Relaxed surfaces of BeMg15Si15HfAs24P8 (P1)

Miller indices refer to the conventional cell with roughly a = 12.1 Å, b = 11.7 Å, c = 11.6 Å, alpha = 90.1°, beta = 118.2°, gamma = 90.0°. A slab's termination, or an adsorbate's site, needn't be the most stable one. Unless it was free, the lattice is the bulk crystal's, which may come from another functional.

A (110) slab (48 As, 2 Be, 2 Hf, 30 Mg, 16 P and 30 Si atoms), relaxed in r2SCAN with the first 61 atoms held:
128
Lattice="11.6342 0 0 5.6792 15.831 0 0 0 29.0793" pbc="T T F"
P 2.886 3.191 11.463
Mg 13.09 5.272 11.52
Mg 12.919 9.218 11.548
As 8.968 11.196 11.54
Si 7.291 1.31 11.593
Mg 7.264 5.165 11.602
As 8.877 7.192 11.646
As 3.059 7.301 11.594
Mg 7.222 9.205 11.56
Hf 7.208 13.089 11.638
Si 12.89 13.103 11.606
As 14.162 15.102 11.584
As 8.431 15.312 11.634
Si 1.489 1.442 11.65
As 14.433 11.334 11.763
P 11.537 13.12 13.404
Mg 10.123 3.438 13.502
Si 10.217 11.293 13.542
P 5.572 13.14 13.509
As 6.018 1.478 13.577
As 11.878 1.518 13.643
Mg 4.307 3.446 13.563
Si 4.295 7.431 13.599
Si 10.115 7.354 13.643
As 5.543 9.431 13.579
Mg 10.125 15.246 13.605
Mg 15.873 15.317 13.592
As 11.648 5.546 13.664
As 5.777 5.6 13.696
As 11.439 9.293 13.687
Si 4.21 11.375 13.66
P 2.907 7.374 15.384
P 8.647 7.385 15.386
As 8.506 3.65 15.538
Si 13.158 5.589 15.488
Mg 7.246 9.511 15.544
As 8.858 11.544 15.476
Mg 7.116 13.507 15.504
Mg 12.962 13.525 15.472
Si 1.493 1.69 15.64
Si 7.195 1.711 15.605
Si 7.225 5.62 15.554
As 14.577 11.494 15.627
As 2.863 3.633 15.729
Mg 13.064 9.406 15.685
As 8.601 15.658 15.713
As 14.381 15.718 15.731
P 11.674 1.669 17.376
P 5.709 1.812 17.35
As 11.79 5.804 17.364
Be 4.48 3.68 17.481
Mg 10.198 3.751 17.52
As 5.862 5.598 17.504
Mg 4.314 7.712 17.49
Mg 10.072 7.763 17.453
Si 10.063 11.754 17.514
As 5.509 13.719 17.528
As 11.323 13.76 17.471
Si 15.928 15.744 17.522
Si 10.079 15.772 17.533
Si 4.24 11.737 17.573
P 8.698 14.575 7.338
As 3.363 2.908 7.441
As 9.181 2.887 7.409
As 14.217 10.852 7.414
P 14.309 14.545 7.37
As 8.81 7.146 7.708
As 2.915 7.184 7.743
As 8.781 10.872 7.808
Mg 1.862 0.92 8.031
Mg 7.592 0.96 7.978
Mg 1.767 4.823 7.986
Mg 7.601 4.812 8.005
Si 7.719 12.927 8.209
Si 13.307 12.868 8.153
Si 13.237 8.991 8.335
Si 7.588 8.967 8.384
Si 10.032 3.082 9.538
P 5.702 8.904 9.469
P 11.392 8.999 9.51
Mg 4.202 10.946 9.55
As 5.814 12.956 9.483
Mg 10.006 14.913 9.522
Mg 15.748 14.986 9.47
Si 4.2 3.102 9.574
As 5.575 5.059 9.612
As 11.378 5.074 9.581
Si 4.352 7.052 9.626
Si 10.147 7.066 9.648
Be 10.256 10.869 9.661
As 11.545 12.763 9.672
As 5.746 1.287 9.787
As 11.597 1.297 9.814
P 8.715 3.066 11.421
As 5.763 9.92 17.659
As 11.565 9.933 17.743
As 3.192 3.972 19.335
P 8.632 11.745 19.289
P 14.459 11.816 19.358
As 3.148 0.04 19.519
As 8.95 0.114 19.466
Mg 1.456 2 19.504
Mg 7.162 1.998 19.481
Si 7.176 5.978 19.493
As 8.434 7.962 19.46
Mg 12.983 13.877 19.546
As 8.641 4.116 19.595
Hf 13.098 5.896 19.587
As 14.326 8.108 19.574
Si 7.17 10 19.58
Mg 7.168 13.821 19.598
Si 12.996 10.087 19.665
Si 4.865 4.012 20.888
Si 10.502 4.144 20.903
Si 10.682 0.205 21.007
Si 4.883 0.141 21.052
Mg 4.835 8.172 21.059
Mg 10.512 8.232 21.062
Mg 4.668 12.084 21.104
Mg 10.461 12.072 21.053
P 5.953 5.855 21.374
P 11.548 5.916 21.538
As 11.565 2.244 21.697
As 6.303 10.178 21.701
As 5.801 2.148 21.83
As 12.048 10.183 21.753
As 5.845 14.328 21.867
As 11.692 14.26 21.868

A (110) slab (48 As, 2 Be, 2 Hf, 30 Mg, 16 P and 30 Si atoms), relaxed in r2SCAN with the first 62 atoms held:
128
Lattice="11.6342 0 0 5.6792 15.831 0 0 0 29.1486" pbc="T T F"
P 5.619 4.508 11.542
Mg 4.214 10.637 11.536
As 5.59 0.799 11.612
Si 10.263 2.661 11.576
Mg 10.171 6.614 11.639
Mg 4.285 6.685 11.626
As 11.743 8.677 11.61
Mg 10.032 10.646 11.596
Si 10.02 14.631 11.632
As 11.485 0.661 11.721
Si 4.256 2.743 11.693
As 5.969 8.718 11.676
As 5.739 12.745 11.697
As 11.502 12.8 11.729
Si 15.84 14.553 11.677
P 8.633 14.573 13.417
P 14.372 14.584 13.42
As 8.905 2.912 13.509
Mg 7.162 4.876 13.537
Mg 13.008 4.893 13.505
Si 7.249 12.789 13.521
Mg 7.292 0.879 13.577
Si 12.92 8.91 13.638
As 14.231 10.85 13.572
Si 12.951 12.82 13.587
Mg 1.476 0.775 13.719
As 2.989 2.862 13.661
As 8.647 7.026 13.747
Si 7.219 8.889 13.674
As 2.793 7.086 13.765
As 8.588 10.832 13.762
P 5.765 8.868 15.409
P 11.435 9.012 15.384
As 5.881 13.004 15.397
Si 10.11 3.123 15.547
As 11.37 5.128 15.505
Be 10.205 10.879 15.514
As 11.587 12.797 15.537
Mg 10.039 14.912 15.523
Mg 15.797 14.962 15.487
Si 4.286 3.105 15.606
As 5.555 5.087 15.561
Si 4.34 7.113 15.556
Si 10.125 7.14 15.566
Mg 4.289 10.95 15.554
As 5.796 1.281 15.691
As 11.592 1.298 15.775
P 8.701 3.076 17.328
P 2.886 3.191 17.38
Mg 13.09 5.272 17.438
Si 7.291 1.31 17.51
Mg 7.264 5.165 17.519
As 3.059 7.301 17.511
Mg 7.222 9.205 17.477
Mg 12.919 9.218 17.465
As 8.968 11.196 17.457
Si 12.89 13.103 17.523
As 14.162 15.102 17.501
Si 1.489 1.442 17.567
As 8.877 7.192 17.563
Hf 7.208 13.089 17.555
As 8.431 15.312 17.552
P 5.881 0.169 7.329
As 6.054 4.351 7.276
P 11.536 0.381 7.421
As 11.332 12.296 7.401
As 5.451 12.419 7.375
As 11.904 4.057 7.53
As 11.672 8.58 7.69
As 5.882 8.678 7.723
Mg 4.662 2.334 7.98
Mg 4.635 6.337 7.975
Mg 10.524 6.188 8.051
Si 10.503 14.37 8.136
Be 10.713 2.258 8.163
Si 16.238 14.472 8.169
Si 10.365 10.398 8.289
Si 4.542 10.474 8.28
Mg 1.327 0.571 9.547
Mg 7.216 0.597 9.499
Hf 7.159 4.442 9.515
P 14.356 10.323 9.468
P 8.555 10.427 9.505
Mg 7.105 12.487 9.472
As 8.982 2.584 9.581
Si 12.893 4.443 9.575
As 2.602 6.449 9.59
As 8.496 6.64 9.627
Si 13.03 8.45 9.624
Mg 12.916 12.396 9.551
Si 7.239 8.585 9.666
As 8.763 14.44 9.654
As 14.543 14.384 9.729
As 2.819 2.681 9.815
P 11.6 4.488 11.448
As 14.464 11.347 17.703
P 11.519 13.136 19.327
As 6.007 1.502 19.468
As 11.824 1.5 19.519
Mg 4.261 3.417 19.531
Mg 10.077 3.412 19.485
Si 10.15 7.449 19.547
Si 4.316 7.504 19.516
As 5.565 9.477 19.532
Si 10.133 11.337 19.54
P 5.586 13.142 19.461
As 11.562 5.538 19.598
As 5.704 5.57 19.616
As 11.458 9.364 19.606
Mg 10.076 15.242 19.626
Mg 15.825 15.267 19.596
Si 4.142 11.405 19.732
Si 7.615 5.546 20.833
Si 13.458 5.526 20.849
Si 7.722 1.593 21.019
Si 1.908 1.594 21.07
Mg 7.646 9.555 21.099
Mg 13.327 13.441 21.112
Mg 7.498 13.516 21.124
Mg 13.45 9.492 21.228
P 3.05 7.271 21.365
P 8.823 7.299 21.357
As 9.126 11.576 21.593
As 8.596 3.643 21.706
As 2.791 3.636 21.755
As 14.861 11.51 21.834
As 8.723 15.719 21.909
As 14.502 15.705 21.878

A (1-10) slab (48 As, 2 Be, 2 Hf, 30 Mg, 16 P and 30 Si atoms), relaxed in r2SCAN with the first 60 atoms held:
128
Lattice="11.6342 0 0 5.7715 15.8323 0 0 0 29.1647" pbc="T T F"
Mg 7.31 5.195 11.529
Hf 7.301 13.075 11.534
Si 7.272 1.219 11.624
Si 1.57 1.287 11.6
Mg 13.137 5.267 11.642
As 5.602 7.152 11.628
Mg 7.208 9.187 11.601
Mg 13.054 9.217 11.621
Si 12.983 13.106 11.55
As 5.973 15.232 11.644
As 11.694 3.108 11.721
As 11.416 7.205 11.674
As 5.823 3.071 11.773
P 2.953 1.229 13.386
P 8.693 1.226 13.397
Si 10.161 2.964 13.524
As 8.923 4.968 13.543
Mg 10.217 10.92 13.504
As 14.254 12.947 13.543
Mg 10.131 14.934 13.533
Si 4.341 3.002 13.605
Si 4.386 6.975 13.646
Mg 4.331 10.927 13.576
Mg 15.89 14.965 13.587
As 3.105 5.01 13.657
Si 10.172 6.962 13.672
As 8.693 8.784 13.724
As 8.524 12.877 13.748
As 14.473 8.76 13.782
Mg 1.476 0.745 15.383
P 5.811 6.961 15.407
Mg 7.292 0.877 15.5
As 11.485 2.745 15.451
As 5.59 2.841 15.598
Mg 7.268 4.872 15.556
Mg 12.965 4.883 15.57
P 11.481 6.974 15.553
Si 7.265 8.688 15.586
Si 12.966 8.721 15.609
As 6.015 10.693 15.595
As 11.789 10.762 15.561
Si 13.062 12.753 15.573
Si 7.261 12.684 15.699
As 5.729 14.482 15.718
As 11.568 14.567 15.709
P 14.472 12.775 17.349
Be 10.251 6.675 17.401
As 2.989 0.614 17.467
As 8.905 0.76 17.531
Si 4.256 2.584 17.527
Si 10.263 2.708 17.456
As 9.015 4.711 17.54
Mg 4.335 6.629 17.468
As 8.634 8.424 17.512
As 14.277 8.612 17.547
Mg 10.078 10.598 17.523
Mg 4.26 10.659 17.52
P 8.658 12.713 17.459
Si 10.058 14.487 17.533
Si 15.881 14.544 17.556
As 11.242 11.411 7.292
As 6.022 3.548 7.41
As 5.363 11.515 7.435
P 5.789 15.665 7.352
As 11.957 3.449 7.488
P 11.266 15.721 7.634
As 5.661 7.232 7.714
As 11.459 7.152 7.719
Mg 12.738 9.452 7.886
Mg 6.886 9.552 8.012
Mg 6.957 13.484 7.95
Mg 12.511 13.511 8.048
Si 1.181 1.374 8.187
Si 6.759 1.492 8.223
Si 12.829 5.395 8.342
Si 7.001 5.45 8.299
Si 10.376 11.347 9.419
Mg 10.247 3.418 9.542
P 8.826 5.53 9.478
Si 4.384 11.272 9.506
Mg 16.051 15.26 9.502
Mg 4.406 3.368 9.558
P 2.997 5.48 9.557
As 14.67 9.303 9.569
As 8.928 9.419 9.619
As 9.031 13.32 9.607
Be 10.309 15.243 9.574
As 2.964 1.22 9.68
As 8.563 1.442 9.666
Si 4.31 7.351 9.652
Si 10.138 7.407 9.675
As 14.517 13.135 9.728
P 5.643 11.223 11.397
P 11.6 11.323 11.378
As 11.686 15.105 11.462
As 2.836 4.474 17.647
P 5.597 2.536 19.345
P 11.635 2.655 19.262
As 11.64 6.447 19.266
Hf 7.3 4.377 19.534
Si 13.006 4.451 19.523
Si 7.278 8.4 19.503
Si 12.982 8.359 19.493
Mg 13.099 12.431 19.494
As 5.52 14.345 19.504
As 11.345 14.328 19.486
Mg 1.402 0.552 19.56
Mg 7.215 0.565 19.612
As 5.904 6.538 19.56
As 5.871 10.325 19.62
As 11.629 10.303 19.637
Mg 7.3 12.481 19.621
Si 3.919 10.263 20.79
Si 9.74 10.297 20.884
Mg 3.785 6.269 21.048
Mg 9.733 6.275 21.02
Si 15.438 14.239 21.047
Mg 9.848 2.31 21.06
Mg 3.763 2.358 21.098
Si 9.635 14.238 21.051
P 14.297 8.53 21.319
P 8.536 8.528 21.363
As 2.207 4.348 21.666
As 14.589 12.167 21.7
As 8.37 4.259 21.785
As 8.801 12.197 21.813
As 2.663 0.077 21.876
As 8.568 0.133 21.888

A (-122) slab (72 As, 3 Be, 3 Hf, 45 Mg, 24 P and 45 Si atoms), relaxed in r2SCAN with the first 64 atoms held:
192
Lattice="16.5254 0 0 -0.1285 21.3529 0 0 0 25.7552" pbc="T T F"
P 9.225 5.379 11.615
P 4.942 10.647 11.649
P 0.997 5.179 11.682
P 13.253 10.579 11.746
P 0.766 15.972 11.723
P 8.996 15.992 11.66
P 4.816 21.329 11.697
P 13.106 21.294 11.659
Si 3.057 9.382 11.848
Mg 2.965 14.675 11.842
Si 7.173 14.676 11.759
Si 11.285 19.949 11.839
Mg 15.304 20.027 11.831
Be 2.904 4.017 11.856
Hf 7.15 4.034 11.862
Mg 11.345 3.974 11.856
Si 15.587 3.96 11.855
Mg 15.379 9.219 11.856
Mg 7.117 9.331 11.851
Si 11.373 9.328 11.853
Mg 11.201 14.708 11.874
Si 15.447 14.677 11.943
Si 3.013 19.974 11.866
Mg 7.065 20.182 11.863
As 13.629 5.284 12.022
As 1.038 10.617 11.991
As 9.393 10.621 12.002
As 5.234 15.986 11.994
As 13.499 15.987 12.008
As 1.056 21.281 11.997
As 9.393 21.349 12.035
As 4.87 5.24 12.065
As 7.308 13.324 13.699
Mg 13.416 1.254 13.842
As 15.641 2.614 13.771
Mg 1.048 6.59 13.823
Mg 9.278 6.618 13.842
As 11.489 7.97 13.772
As 3.155 8.119 13.825
Mg 5.118 11.931 13.832
As 3.166 18.622 13.791
As 11.422 18.577 13.765
Si 1.057 1.298 13.909
Mg 5.132 1.316 13.864
As 7.445 2.544 13.895
As 2.939 2.753 13.854
Si 4.994 6.664 13.945
Si 0.864 11.947 13.943
Si 9.22 11.957 13.934
Mg 13.385 11.97 13.876
Mg 0.898 17.284 13.907
Mg 9.187 17.26 13.856
Si 5.162 17.371 13.909
Si 9.369 1.234 14.04
Si 13.404 6.601 13.975
As 7.008 7.923 14.029
As 2.838 13.187 13.974
As 15.536 13.444 13.975
Si 13.381 17.266 13.972
As 7.059 18.745 14.004
As 11.24 2.655 14.14
As 15.34 7.918 14.092
As 11.154 13.309 14.057
As 15.243 18.706 14.06
P 9.072 0.046 7.321
P 0.836 10.713 7.344
P 0.862 0.031 7.379
P 4.998 5.322 7.418
P 13.28 5.374 7.353
P 9.106 10.758 7.364
P 13.135 15.89 7.387
P 5.123 15.915 7.503
Hf 11.193 14.557 7.565
As 5.277 0.123 7.723
As 13.676 0.137 7.747
As 9.553 5.495 7.735
As 5.367 10.827 7.72
As 1.299 5.494 7.752
As 13.686 10.865 7.812
As 1.278 16.158 7.771
Mg 15.449 4.27 8.028
Mg 3.006 9.605 7.99
Mg 11.3 9.715 8.026
Mg 15.379 14.952 8.04
As 8.997 15.859 7.969
Mg 2.849 20.174 7.982
Mg 11.139 20.328 8.009
Mg 7.198 4.24 8.056
Si 11.591 4.389 8.158
Si 15.709 9.695 8.183
Si 7.414 9.75 8.164
Si 3.315 15.034 8.244
Si 15.584 20.375 8.199
Si 7.245 20.45 8.172
Si 3.306 4.386 8.275
Be 6.865 14.965 8.303
Mg 9.24 1.153 9.639
As 11.444 2.566 9.582
As 15.583 7.846 9.591
As 7.329 7.908 9.578
As 3.102 13.202 9.604
Mg 13.194 17.099 9.601
As 15.44 18.532 9.595
Mg 0.999 1.194 9.671
Mg 5.054 6.521 9.716
Mg 13.347 6.499 9.67
Mg 0.863 11.85 9.664
Mg 9.175 11.909 9.686
As 11.437 13.202 9.705
Mg 5.033 17.244 9.687
As 7.172 18.709 9.68
Si 5.031 1.224 9.802
Si 13.403 1.242 9.802
Si 1.049 6.552 9.833
Si 9.352 6.661 9.77
Si 5.085 11.93 9.782
As 6.988 13.35 9.821
Si 0.908 17.245 9.841
Si 9.079 17.302 9.81
As 7.024 2.448 9.908
As 3.149 2.697 9.884
As 11.258 8.016 9.919
Si 13.378 11.898 9.908
As 11.071 18.583 9.907
As 15.345 2.583 9.97
As 2.918 7.984 9.974
As 2.831 18.582 9.991
As 15.274 13.298 10.055
P 9.051 10.612 15.734
P 5.107 16.071 15.721
P 0.781 21.339 15.747
P 4.944 5.333 15.752
P 13.239 5.308 15.808
P 0.774 10.634 15.768
P 13.354 15.874 15.762
P 9.094 21.263 15.839
Si 3.108 4.026 15.887
Be 15.231 14.69 15.946
Si 7.204 9.311 15.959
Si 15.483 9.319 16
Mg 7.153 14.604 16.036
Si 11.413 14.663 15.99
Si 7.209 20.019 15.995
Si 15.428 20.071 15.991
Mg 15.377 3.936 16.072
Mg 7.087 3.96 16.113
Si 11.392 4.022 16.057
As 1.118 5.291 16.14
Mg 11.198 9.27 16.074
As 5.235 10.613 16.127
Hf 3.044 14.705 16.055
As 9.425 15.962 16.147
Mg 2.887 19.932 16.087
Mg 11.216 19.88 16.089
As 9.386 5.29 16.162
Mg 2.929 9.343 16.157
As 13.48 10.59 16.173
As 0.713 15.888 16.197
As 5.182 21.27 16.155
As 13.428 21.332 16.157
Si 13.579 12.488 17.482
Si 1.009 17.753 17.55
Si 5.393 1.75 17.558
Si 13.644 1.783 17.608
Si 1.23 7.095 17.591
Si 9.479 7.106 17.593
Mg 9.214 12.236 17.646
Mg 0.877 12.364 17.571
Si 5.343 12.403 17.598
Si 9.483 17.76 17.603
Mg 1.015 1.61 17.653
Mg 9.296 1.61 17.701
Mg 5.111 6.94 17.682
Mg 13.397 6.962 17.701
Mg 13.427 17.528 17.683
Mg 5.143 17.646 17.667
As 3.351 2.854 17.904
As 7.447 8.206 18.013
As 11.543 13.49 18.014
As 7.463 18.896 18.046
As 11.62 2.881 18.093
As 15.733 8.208 18.051
As 15.301 13.762 18.104
As 15.626 18.995 18.069
As 3.303 13.313 18.19
As 2.847 18.66 18.42
As 7.106 2.787 18.514
As 15.394 2.812 18.505
As 2.957 8.12 18.534
As 11.213 8.146 18.507
As 7.087 13.487 18.452
As 11.256 18.729 18.511

A (12-2) slab (72 As, 3 Be, 3 Hf, 45 Mg, 24 P and 45 Si atoms), relaxed in r2SCAN with the first 64 atoms held:
192
Lattice="16.4603 0 0 0.1305 21.3529 0 0 0 25.8119" pbc="T T F"
As 11.3 2.63 11.631
As 2.946 2.702 11.696
Si 1.038 4.059 11.734
As 7.114 8.033 11.682
As 15.317 7.987 11.688
As 11.169 13.412 11.703
As 3.216 13.531 11.738
As 15.39 18.734 11.685
Si 5.196 9.397 11.817
Si 13.399 9.372 11.808
Si 1.191 14.776 11.809
Si 9.237 14.777 11.82
Mg 13.449 14.75 11.844
As 7.214 18.883 11.756
Si 13.479 20.104 11.784
Si 5.244 20.158 11.837
Mg 5.139 4.099 11.896
Hf 9.275 4.134 11.907
Mg 13.401 4.132 11.923
Mg 1.069 9.319 11.91
Mg 9.295 9.431 11.908
As 11.506 18.832 11.92
Mg 1.111 20.128 11.92
Mg 9.375 20.283 11.895
As 7.262 2.599 12.043
As 15.576 2.72 11.99
As 3.297 8.005 11.967
As 11.464 8.011 12.037
As 15.724 13.418 11.968
As 7.208 13.518 12.004
Be 5.218 14.795 12.022
As 3.331 18.794 11.999
As 1.203 5.394 13.684
As 13.595 10.783 13.692
As 1.254 16.098 13.75
As 5.254 0.052 13.849
As 13.496 0.056 13.756
As 5.325 10.715 13.767
Si 15.607 12.01 13.847
As 9.47 16.097 13.752
Si 11.394 17.471 13.824
Mg 2.998 1.355 13.93
Si 15.434 1.38 13.931
Si 3.164 6.7 13.911
Mg 15.39 6.684 13.932
Mg 11.283 12.032 13.901
Mg 3.097 12.07 13.897
Si 7.245 12.074 13.895
P 5.042 15.969 13.921
Si 3.226 17.366 13.869
Mg 7.192 17.367 13.872
Mg 15.441 17.395 13.905
Si 7.214 1.371 14.024
Mg 11.25 1.417 13.952
Mg 7.21 6.708 13.958
P 0.958 10.692 14.027
P 13.206 16.169 13.954
P 0.805 0.056 14.109
P 9.073 0.091 14.137
P 5.017 5.41 14.087
P 13.184 5.43 14.119
Si 11.363 6.765 14.058
P 9.092 10.761 14.075
As 9.474 5.352 14.181
As 3.001 8.008 7.227
As 11.207 8.029 7.238
As 11.295 18.488 7.237
As 6.956 2.571 7.297
As 15.366 13.178 7.268
As 7.176 13.456 7.252
As 3.232 18.43 7.307
As 15.662 2.761 7.423
As 7.438 7.983 7.64
As 11.731 2.501 7.687
As 15.733 7.933 7.745
As 11.603 13.182 7.743
Hf 5.27 14.947 7.685
As 15.875 18.378 7.689
As 3.065 2.7 7.831
As 3.357 13.27 7.814
As 7.522 18.436 7.813
Mg 5.141 9.218 8.047
Mg 13.522 19.61 8.045
Mg 9.266 3.667 8.089
Mg 13.393 9.181 8.058
Mg 1.02 14.423 8.09
Mg 9.331 14.55 8.056
Mg 5.281 19.773 8.136
Si 13.745 3.64 8.203
Si 5.225 3.656 8.204
Si 1.303 9.03 8.216
Si 9.461 9.053 8.16
Si 13.643 14.241 8.167
Si 1.439 19.46 8.164
Si 9.581 19.556 8.16
Be 0.99 3.773 8.376
As 9.402 0.116 9.49
As 1.292 21.314 9.55
As 5.261 5.482 9.604
As 13.491 5.454 9.588
Mg 2.985 6.774 9.61
Si 7.242 6.795 9.647
Mg 11.22 6.834 9.626
As 9.336 10.822 9.645
Mg 7.072 12.319 9.613
As 13.585 16.091 9.564
Si 11.476 1.295 9.682
Mg 7.072 1.426 9.679
Mg 15.399 1.383 9.688
Si 15.499 6.685 9.715
As 1.227 10.8 9.715
Mg 15.378 12.065 9.703
Mg 11.307 17.429 9.701
Si 3.078 1.349 9.76
P 9.067 5.493 9.845
Si 11.359 12.036 9.786
Si 3.241 12.089 9.83
Si 15.595 17.34 9.777
Mg 3.196 17.359 9.786
P 0.884 5.318 9.856
Si 7.311 17.391 9.927
P 13.411 21.318 9.893
P 4.947 0.085 9.984
P 13.214 10.736 10.017
P 5.065 10.766 10.007
As 5.429 15.951 10.043
P 0.989 16.072 9.991
P 9.17 16.115 10.036
As 15.208 2.776 15.799
As 7.236 2.884 15.837
As 2.97 8.079 15.787
As 15.467 13.315 15.778
As 7.114 13.425 15.795
As 3.04 18.728 15.789
As 11.247 18.793 15.754
As 11.24 8.236 15.864
Si 1.06 9.441 15.927
Si 5.192 14.763 15.871
Si 5.21 4.13 15.962
Si 13.27 4.128 15.973
Mg 0.953 4.169 16.044
Si 9.252 9.489 15.973
Si 1.122 20.104 15.957
Si 9.326 20.123 15.961
Mg 5.102 9.521 16.123
Mg 13.385 9.647 16.096
Mg 1.045 14.875 16.113
Mg 9.257 14.869 16.095
Hf 13.452 14.853 16.066
As 7.37 18.789 16.138
Mg 13.394 20.202 16.111
As 3.225 2.818 16.157
As 11.215 2.887 16.18
Be 9.202 4.169 16.154
As 7.312 8.139 16.212
As 15.537 8.151 16.151
As 11.369 13.349 16.238
As 3.232 13.456 16.158
As 15.613 18.811 16.169
Mg 5.16 20.162 16.168
Si 7.451 6.25 17.526
Si 3.313 1.003 17.583
Si 11.443 1.028 17.573
Si 15.647 6.315 17.564
Si 3.366 11.646 17.6
Si 7.5 16.987 17.568
Mg 15.361 1.108 17.747
Mg 11.231 6.388 17.658
Si 11.511 11.569 17.692
Si 15.717 17.044 17.672
Mg 7.161 1.175 17.773
Mg 3.024 6.435 17.752
Mg 15.473 11.73 17.809
Mg 7.191 11.797 17.794
Mg 3.081 17.081 17.753
Mg 11.274 17.269 17.823
As 5.454 15.875 17.923
As 5.398 5.235 18.026
As 13.604 5.224 18.024
As 1.356 10.482 18.019
As 1.408 21.23 18.004
As 9.591 21.194 18.04
P 9.134 5.1 18.149
As 9.485 10.455 18.114
As 13.674 16.166 18.28
P 4.999 0.04 18.421
P 13.151 0.058 18.369
P 0.862 5.297 18.363
P 5.039 10.664 18.436
P 0.931 15.976 18.425
P 9.173 16.012 18.419
P 13.264 10.666 18.468
